Relaxed structures: amorphous Ge30Ga16In15Se39

A learned potential made each cell by melting and quenching, and DFT then relaxed it at 0 K.

A cell of the glass, with its volume free (Ga15Ge29In15Se38), relaxed in r2SCAN+rVV10:
97
Lattice="13.4699 0 0 0 13.4699 0 0 0 13.4699" pbc="T T T"
Se 1.779 2.674 0.035
Se 8.583 0.373 0.136
In 11.096 4.094 0.173
Se 5.715 7.284 0.339
Ga 7.467 11.698 0.352
Se 5.069 11.466 0.468
In 0.43 11.798 0.494
In 12.778 0.947 0.751
Ge 6.282 4.964 0.904
Ge 9.523 8.207 1.16
Se 0.383 6.193 1.338
Ga 10.492 10.458 1.736
Ga 1.217 4.051 1.983
Se 3.063 9.1 2.143
Se 5.696 1.397 2.264
Ga 4.446 12.86 2.417
Se 9.281 3.128 2.48
Se 8.174 10.995 2.54
Se 12.877 9.728 2.634
Se 11.065 12.964 2.697
Se 2.07 12.625 2.751
In 8.411 0.413 2.852
Se 3.32 4.655 2.918
Ga 1.146 7.894 2.888
In 5.903 8.697 3.032
Se 13.034 2.597 3.066
Ge 7.616 4.841 3.061
Ge 9.196 6.784 3.207
Se 11.407 6.122 3.736
Ga 4.5 2.793 3.862
Ga 11.02 3.774 4.097
Ge 2.814 10.517 4.21
Se 5.2 11.463 4.213
Ge 6.315 3.966 4.924
Ge 12.034 12.548 4.861
Ge 13.248 10.347 5.024
In 0.804 0.453 5.08
Se 8.635 8.413 5.06
Se 1.708 7.171 5.183
Ge 4.227 7.788 5.308
Se 8.056 0.209 5.494
Se 3.127 1.738 5.506
In 1.261 4.31 5.469
In 11.147 9.114 6.176
Ge 7.696 2.496 6.297
Ge 9.997 3.319 6.276
Ge 5.667 5.89 6.31
Ga 10.342 13.157 6.562
In 4.593 13.064 6.687
Ge 7.853 6.893 6.855
Se 13.29 2.221 7.205
Se 11.901 6.583 7.196
Se 1.809 12.344 7.227
In 6.876 10.884 7.26
Ge 9.769 5.418 7.46
Se 4.042 9.013 7.495
In 1.296 8.316 7.676
Se 9.778 11.108 7.695
Ge 11.007 1.748 7.824
Ge 2.814 4.064 7.882
Ge 5.295 4.456 8.286
Ge 13.22 10.395 8.539
Ge 6.706 2.409 8.58
Ge 0.944 0.616 8.701
Se 7.607 8.315 8.856
Se 2.205 6.162 9.149
Ga 5.207 7.953 9.335
Ge 2.53 2.268 9.58
Se 5.211 12.321 9.568
Ga 11.915 6.498 9.734
Ga 4.798 1.308 9.859
Ge 9.921 5.08 9.872
Ge 8.393 1.23 9.979
Se 11.55 8.922 9.956
Ge 10.417 2.634 10.078
Se 5.513 5.73 10.389
In 9.929 12.213 10.372
Ge 12.897 13.024 10.389
In 1.705 10.325 10.454
Ge 0.511 5.674 10.86
Ga 7.975 6.094 10.961
Ge 0.829 3.188 11.212
Se 4.029 9.006 11.201
Ga 5.331 11.031 11.524
Ge 12.244 1.78 11.553
Se 1.645 12.739 11.631
Se 7.742 10.255 11.842
Ga 7.422 1.989 12.066
Se 5.047 1.812 12.256
Ga 12.053 9.036 12.286
In 2.159 6.579 12.779
Ge 7.836 7.893 12.807
Se 0.926 9.203 12.837
Se 8.106 4.301 12.856
In 4.039 4.308 13.01
Se 11.175 11.168 12.99
Se 11.025 7.036 13.13

A cell of the glass, with its volume free (Ga17Ge31In15Se40), relaxed in r2SCAN+rVV10:
103
Lattice="13.8287 0 0 0 13.8287 0 0 0 13.8287" pbc="T T T"
Se 4.991 0.489 0.065
Se 13.434 5.77 0.445
Ga 4.542 10.719 0.619
Ge 7.139 8.474 0.728
Se 13.076 2.109 1.097
Se 6.95 11.161 1.057
Ge 0.807 0.185 1.308
Se 6.139 3.753 1.6
Se 11.97 8.603 1.788
Se 9.49 5.601 1.944
Ge 11.295 11.194 2.121
In 3.221 4.575 2.189
Se 2.736 1.483 2.337
Ge 8.602 1.506 2.398
Ga 1.155 10.373 2.416
Ge 4.839 13.77 2.509
Se 5.988 7.437 2.781
Se 3.499 10.803 2.84
Ge 13.509 12.326 2.76
Se 9.484 13.12 2.837
Ga 7.306 5.363 3.051
Ge 6.282 1.902 3.203
Ga 10.437 7.428 3.222
Ga 0.548 5.623 3.259
Ge 0.207 8.264 3.288
Se 10.532 2.587 3.492
In 6.923 12.131 3.851
Se 11.884 5.868 4.57
Se 9.119 8.809 4.633
Ga 2.35 1.786 4.707
Se 0.026 2.057 4.92
Se 3.014 7.483 4.9
Ga 6.745 8.177 4.995
In 10.53 0.444 5.242
Se 3.235 3.977 5.207
In 10.892 10.957 5.186
Ga 10.189 4.182 5.313
Ge 7.835 4.656 5.296
In 13.388 13.278 5.322
Se 13.295 9.242 5.458
Ga 6.637 2.585 5.555
In 3.247 10.008 5.68
Se 3.593 13.788 5.789
Se 7.852 0.484 6.059
Se 6.023 10.348 6.051
Ga 12.458 7.257 6.491
Ge 1.864 12.165 6.537
Ge 6.822 6.379 6.605
Ge 4.764 3.24 6.978
Se 11.415 3.26 7.215
Ge 2.986 6.811 7.179
In 0.542 3.246 7.493
Ga 3.887 1.213 7.947
Se 0.518 6.365 7.916
Ge 4.99 5.469 7.984
Se 8.809 11.375 8.025
Ga 8.21 7.566 8.161
In 12.46 0.451 8.307
Se 10.739 7.303 8.253
Se 3.41 8.879 8.314
Ge 7.032 9.741 8.317
Ga 7.902 13.697 8.421
Se 7.91 3.402 8.584
Se 12.294 11.312 8.76
In 10.064 4.782 8.885
Se 1.814 0.829 9.122
Ge 2.202 12.237 9.08
Ge 5.607 0.078 9.272
In 1.001 8.474 9.562
Se 9.798 0.452 9.801
Ga 10.285 11.909 9.955
In 2.578 3.915 10.239
Ge 0.368 10.983 10.195
Ge 5.72 5.89 10.408
Ge 5.789 10.16 10.431
Ge 4.33 12.122 10.431
Se 7.983 6.943 10.511
Ge 13.248 3.375 10.796
Ga 7.062 3.767 10.763
Se 5.722 1.706 11.089
Se 12.931 1.002 11.155
Ga 4.706 8.059 11.2
Se 10.902 4.273 11.364
Se 2.308 6.957 11.368
Se 12.533 8.201 11.391
Se 9.968 10.715 12.033
In 7.366 11.446 12.214
Ge 0.034 11.54 12.617
Ge 7.117 0.323 12.652
Ge 8.63 3.932 12.667
In 11.056 6.67 12.844
Ge 1.455 13.62 12.754
Ga 0.491 7.64 12.864
Ge 3.677 12.432 12.872
Se 2.547 3.292 13.084
In 11.278 0.708 13.246
Ge 0.215 3.618 13.175
In 4.724 5.327 13.285
Ge 8.536 6.283 13.586
Ge 11.59 11.899 13.564
Se 4.744 8.321 13.694
Se 1.339 9.768 13.748
Ge 8.898 1.749 13.752

A cell of the glass, with its volume free (Ga15Ge29In15Se38), relaxed in r2SCAN+rVV10:
97
Lattice="13.5777 0 0 0 13.5777 0 0 0 13.5777" pbc="T T T"
Ge 12.868 7.937 0.029
Se 7.952 3.405 0.321
Se 7.616 7.022 0.3
Ge 11.524 5.802 0.499
Se 13.557 11.903 0.594
Se 9.862 13.575 0.719
In 10.777 3.055 0.818
Ge 11.007 9.474 0.866
Se 1.525 3.562 0.965
In 1.28 0.688 1.157
Ga 9.839 7.309 1.411
In 1.848 10.301 1.459
Se 4.773 5.748 1.585
Se 1.032 7.796 1.704
Ga 6.84 4.464 2.21
In 7.097 9.511 2.303
Se 12.606 1.507 2.582
In 13.259 5.033 2.749
Ge 2.768 4.855 2.758
Se 4.633 12.516 3.036
In 10.923 12.802 2.965
Se 6.014 2.279 3.082
Se 11.576 10.244 3.141
Ga 2.761 0.711 3.355
Se 9.108 7.454 3.732
Se 10.117 3.706 3.8
Se 4.461 8.787 3.817
Ge 3.781 2.875 3.881
Ge 3.039 10.77 3.87
Se 8.519 11.41 4.04
Ge 8.206 5.219 4.123
In 0.252 8.849 4.31
Ge 6.574 12.624 4.601
Ga 13.058 1.544 4.947
In 11.636 6.793 4.94
Ge 7.006 1.397 5.2
In 2.434 6.9 5.281
Se 11.064 0.204 5.489
Se 1.564 0.575 5.515
Ga 9.386 2.072 5.47
Ga 5.296 9.132 6.096
Ge 3.926 3.361 6.289
Se 13.277 3.635 6.333
Ge 2.49 11.279 6.321
Se 0.088 11.22 6.44
Se 5.941 11.485 6.582
Se 4.849 5.585 6.721
In 7.715 5.755 6.731
Se 7.376 8.354 6.813
Ge 5.442 1.642 7.088
In 9.155 11.93 7.142
Ge 13.251 8.896 7.25
Se 3.098 9.1 7.223
Se 10.557 6.25 7.398
Se 10.762 9.554 7.45
Ga 1.865 3.3 7.598
In 3.881 13.159 7.697
Ge 9.742 2.392 7.872
Ge 11.455 4.126 7.998
In 13.05 13.484 8.286
Se 1.739 5.502 8.724
Se 8.147 4.039 8.833
Se 2.013 1.347 9.055
Ga 4.167 6.157 9.097
Ga 6.631 2.135 9.158
Ge 4.393 8.55 9.811
Ge 0.123 9.305 9.762
Ga 11.31 9.921 9.791
Ge 10.361 0.834 9.902
In 7.693 11.261 9.863
Se 4.9 12.024 9.913
Se 6.731 7.823 10.266
Se 1.154 11.537 10.281
Se 7.994 0.577 10.45
Ge 12.028 4.39 10.425
Ge 0.636 5.44 10.944
Ge 10.809 12.06 10.873
Ge 5.737 5.247 10.969
Se 5.363 2.666 11.141
Ga 2.894 2.164 11.234
Se 10.289 8.271 11.413
Ge 0.761 7.839 11.577
Ga 3.233 11.797 11.57
Ge 11.297 2.332 11.706
Ge 10.457 5.775 11.771
Ga 13.041 12.527 11.829
Ge 3.221 7.984 11.966
Se 13.503 1.317 12.123
Ga 7.951 8.642 12.102
Ge 7.985 5.184 12.217
Ga 2.248 4.217 12.327
Se 3.241 0.286 12.808
Ge 4.086 5.811 12.774
Se 7.551 10.852 12.921
Ge 9.958 11.468 13.136
In 6.596 0.652 13.201
Se 3.806 10.058 13.222

A cell of the glass, with its volume free (Ga17Ge31In15Se40), relaxed in r2SCAN+rVV10:
103
Lattice="13.8014 0 0 0 13.8014 0 0 0 13.8014" pbc="T T T"
In 5.52 4.676 0.014
Se 9.332 8.522 0.016
Se 5.808 7.928 0.303
Se 3.997 11.428 0.335
In 8.159 5.702 0.357
Ge 9.838 12.309 0.524
Ga 8.268 0.373 0.805
Ge 11.808 3.051 0.815
Ga 11.924 5.563 1.133
Ge 6.04 10.217 1.061
Se 9.364 2.608 1.153
In 1.563 13.238 1.265
Ga 3.715 7.488 1.403
Ge 13.25 9.826 1.859
Se 12.913 1.243 2.042
In 0.067 7.135 1.978
Se 3.9 5.168 2.162
Ge 11.264 11.423 2.432
Se 9.78 6.049 2.47
Se 6.743 13.75 2.651
Se 2.646 1.666 3.171
Ga 9.084 3.913 3.327
Se 3.076 8.704 3.343
Se 6.687 3.669 3.363
Se 0.906 11.095 3.361
Se 9.285 10.382 3.518
In 5.376 9.779 3.556
In 10.479 0.643 3.657
In 1.896 6.03 3.896
Ga 0.429 2.014 3.994
Ga 5.534 5.708 4.116
Se 6.943 7.733 4.097
Ga 12.823 12.216 4.314
Ga 6.266 1.501 4.585
Se 13.708 4.302 4.604
In 12.939 8.236 4.651
In 7.963 12.418 4.844
Se 10.645 3.202 4.937
Se 5.247 11.875 5.039
Ge 3.872 1.626 5.251
Se 13.589 0.39 5.708
Ga 10.129 9.679 5.712
Se 3.845 5.81 5.809
Se 10.513 7.318 5.806
Se 12.312 10.567 6.05
Ge 7.917 0.833 6.3
Se 7.533 5.732 6.569
Ga 6.895 8.033 6.603
Se 0.798 7.363 6.713
In 2.405 13.779 6.731
Ge 10.222 1.565 6.797
Ga 3.781 3.548 6.764
Ga 0.024 4.95 6.986
Se 8.163 10.185 7.044
Se 2.263 11.156 7.083
Ga 4.725 11.019 7.232
Se 4.989 8.729 7.821
Se 1.772 3.724 8.158
Ge 11.064 7.279 8.169
Ge 11.745 4.949 8.344
Ge 6.813 0.905 8.48
Ge 5.619 3.126 8.497
Ge 9.833 3.378 8.508
Ga 13.193 8.378 8.518
Se 11.674 12.453 8.598
Ge 7.642 4.629 8.668
In 12.717 1.458 8.814
Se 5.277 12.828 8.814
In 2.985 6.285 9.132
Se 1.665 0.307 9.408
Ga 1.522 11.647 9.42
Ge 13.122 10.662 9.51
Ga 8.733 10.272 9.59
Ge 9.405 7.953 9.851
Ge 9.774 12.448 10.081
Se 0.532 7.186 10.399
Ge 8.367 0.637 10.459
Ge 7.661 6.294 10.492
Ge 12.763 5.34 10.563
Ge 4.515 2.841 10.694
Se 3.155 10.364 10.694
Ge 9.792 2.677 10.87
In 5.203 7.726 11.024
Se 0.094 3.315 11.239
Ge 3.305 0.751 11.269
Se 6.905 10.314 11.368
In 4.93 12.387 11.636
Se 3.611 4.82 11.779
Ge 9.211 4.923 11.845
Ge 12.299 10.255 11.803
Ge 10.813 8.221 11.904
Se 12.827 0.087 12.106
Ge 11.882 2.27 12.211
Ge 11.01 12.316 12.193
Se 6.375 2.605 12.252
Ge 6.96 0.222 12.469
Ge 11.386 5.911 12.495
Ga 2.382 9.921 12.965
Se 2.394 1.489 13.304
Se 0.246 11.024 13.4
Se 2.02 7.601 13.518
Ge 8.121 10.583 13.516
In 1.449 4.109 13.71

A cell of the glass, with its volume free (Ga15Ge29In15Se38), relaxed in r2SCAN+rVV10:
97
Lattice="13.5307 0 0 0 13.5307 0 0 0 13.5307" pbc="T T T"
Ga 10.589 3.068 0.011
Se 4.617 4.437 0.381
Se 12.066 4.992 0.41
Ge 1.002 4.761 0.578
Ge 10.922 9.793 0.564
Ge 9.279 13.226 0.68
Ge 11.353 0.955 0.801
Se 8.424 3.94 0.968
Ga 6.92 0.014 1.156
Se 6.017 11.27 1.317
Ge 2.099 1.629 1.728
Ge 2.554 12.747 1.741
Se 10.168 7.802 1.787
Se 3.217 9.261 1.883
Ge 9.932 11.382 2.11
Ge 0.752 9.415 2.155
Se 6.474 7.45 2.486
In 7.955 9.711 2.631
In 4.147 2.997 2.7
Ge 1.1 5.548 2.95
Ge 0.597 11.699 3.045
Se 6.222 1.182 3.134
Ge 4.2 11.368 3.099
Ge 11.822 0.909 3.202
Ga 8.066 2.823 3.158
Ga 4.224 7.611 3.437
Ga 0.509 1.92 3.595
Ge 0.163 7.676 3.743
Ge 11.678 12.084 3.653
Ge 3.406 5.326 3.778
Ge 11.22 7.936 4.002
Se 13.137 4.137 4.117
Se 9.98 2.039 4.383
Se 6.72 4.178 4.636
Se 10.069 5.811 4.567
In 7.56 6.728 4.924
Se 2.353 1.598 5.28
Se 7.818 9.43 5.279
In 8.386 13.092 5.275
Ge 1.395 11.261 5.362
Ga 1.346 8.824 5.63
Se 3.91 8.788 5.624
Ga 10.238 9.374 5.857
Ge 11.114 11.671 6.015
Se 2.832 5.215 6.113
Ga 2.983 12.925 6.267
Se 5.459 12.61 6.469
In 0.053 5.037 6.926
Se 13.309 12.059 6.909
Ge 10.86 5.794 6.986
Ga 4.029 6.955 7.229
In 6.572 3.673 7.413
Se 6.385 6.467 7.384
Se 0.183 7.928 7.557
In 1.299 2.457 7.665
In 5.841 10.02 7.667
Se 9.942 7.884 7.779
Se 9.293 4.203 7.923
Se 8.037 1.2 7.958
Se 12.118 1.666 7.991
In 10.28 13.171 8.209
Se 3.974 3.24 8.389
Se 2.391 13.456 8.616
Ge 6.225 13.38 8.732
Se 8.625 10.831 8.761
Ge 4.266 1.163 9.52
Se 3.455 7.457 9.55
In 7.411 8.09 9.687
Ga 1.126 8.406 9.736
In 3.517 11.007 9.727
Se 12.948 4.971 9.879
Se 0.705 10.856 9.977
Ga 12.176 2.729 10.105
In 11.183 9.418 10.129
Ga 8.975 4.565 10.303
Ge 7.033 11.647 10.449
In 2.459 4.779 10.739
Se 6.616 4.416 10.836
Se 11.131 12.494 10.781
Se 9.995 2.543 11.217
Se 0.429 1.622 11.377
Se 9.619 6.564 11.404
Ga 11.92 6.089 11.762
Ge 3.671 0.902 11.947
Ge 0.095 7.76 11.872
Ge 9.023 12.196 11.967
In 5.074 10.008 12.232
Ge 0.758 11.555 12.333
Se 9.15 9.769 12.431
Ga 12.701 13.419 12.545
Se 6.12 0.99 12.571
In 5.973 6.854 12.714
Ge 3.1 12.126 12.856
Ge 2.17 2.713 12.971
Ga 6.529 3.367 12.991
Se 1.986 6.686 12.971
Ge 13.325 9.57 13.43

A cell of the glass, with its volume free (Ga17Ge31In15Se40), relaxed in r2SCAN+rVV10:
103
Lattice="13.8001 0 0 0 13.8001 0 0 0 13.8001" pbc="T T T"
In 2.587 10.764 0.003
Se 11.58 0.889 0.065
Se 3.441 1.889 0.166
Ga 1.171 2.88 0.372
Se 1.66 5.318 0.422
Ge 11.902 9.775 0.488
In 5.593 7.814 0.563
In 9.556 6.42 0.91
Se 7.864 8.936 1.252
Se 5.551 5.36 1.549
Ga 7.094 11.172 1.51
Se 9.255 12.341 1.472
Se 3.494 8.664 1.863
In 4.625 13.773 2.008
Se 12.124 6.39 2.153
Ga 12.15 1.178 2.424
Se 2.317 12.095 2.374
In 7.706 0.869 2.643
Se 0.315 2.522 2.646
Ga 12.171 8.859 2.776
Se 12.529 12.701 3.297
Se 10.21 2.2 3.404
Ga 3.791 10.552 3.393
Ga 6.728 5.417 3.706
Se 8.882 6.313 3.724
Se 6.075 11.39 3.668
Ga 10.211 11.971 3.681
Se 0.354 9.237 4.038
In 0.021 5.453 4.087
Se 10.068 9.593 4.102
Se 2.919 4.008 4.278
Se 6.892 3.166 4.495
Ge 2.607 6.463 4.523
Se 3.833 0.753 4.655
Se 5.328 6.858 5.157
Se 8.687 13.122 5.181
In 1.277 1.826 5.343
Ga 4.719 2.938 5.385
Se 12.217 3.761 5.507
Ge 0.275 12.983 5.461
Ge 10.158 1.22 5.638
In 6.249 9.51 5.808
In 9.964 5.354 5.946
Se 3.549 10.443 5.851
Ge 0.009 8.445 6.328
Ga 3.922 12.851 6.343
Ge 10.046 9.491 6.637
Ge 11.476 7.475 6.73
Ge 12.058 13.77 6.76
Ge 8.97 3.016 6.966
Ge 1.796 6.742 6.953
Ge 0.263 10.775 7.179
Ge 13.717 3.314 7.379
Ge 11.562 11.283 7.435
Se 6.08 13.106 7.493
In 5.379 5.979 7.687
Se 4.612 3.438 7.758
Ge 7.875 9.16 8.021
Se 2.429 13.685 8.085
Se 7.905 6.479 8.291
In 6.836 1.944 8.353
In 9.304 13.149 8.414
Ge 0.285 5.545 8.482
Se 3.547 7.741 8.496
Ge 12.356 1.603 8.595
Ge 10.381 2.93 9.007
Ge 12.063 6.809 9.015
Ga 4.447 13.07 9.31
Ge 1.895 2.541 9.482
Ge 0.548 10.637 9.762
Ge 11.875 10.711 9.829
Ge 10.936 4.98 10.164
Se 3.861 10.994 10.188
Se 7.737 11.242 10.17
Ge 0.022 1.237 10.465
Se 8.624 2.111 10.635
Ga 8.741 5.919 10.611
Se 0.874 4.605 10.65
Ga 0.768 12.806 10.691
Se 5.431 0.892 10.796
Ge 11.613 8.457 10.773
Ga 3.135 7.763 11.044
Se 11.105 12.557 11.242
Ge 3.491 2.247 11.406
Ga 5.803 10.516 11.443
Se 4.672 4.369 11.464
Se 9.291 8.149 11.489
Se 5.562 8.076 11.73
Ge 1.434 9.369 11.722
Ga 2.665 5.639 11.984
Ge 7.992 4.062 12.091
Ge 8.905 11.941 12.178
Ge 11.877 4.4 12.388
Ge 13.153 2.293 12.594
Ge 13.165 8.386 12.7
Se 1.298 13.092 13.049
In 7.52 0.47 13.117
Ga 9.569 9.822 13.407
Se 5.505 11.832 13.526
In 5.961 3.186 13.703
Se 9.837 3.792 13.689
Ga 13.165 6.138 13.666
In 12.648 12.229 13.68
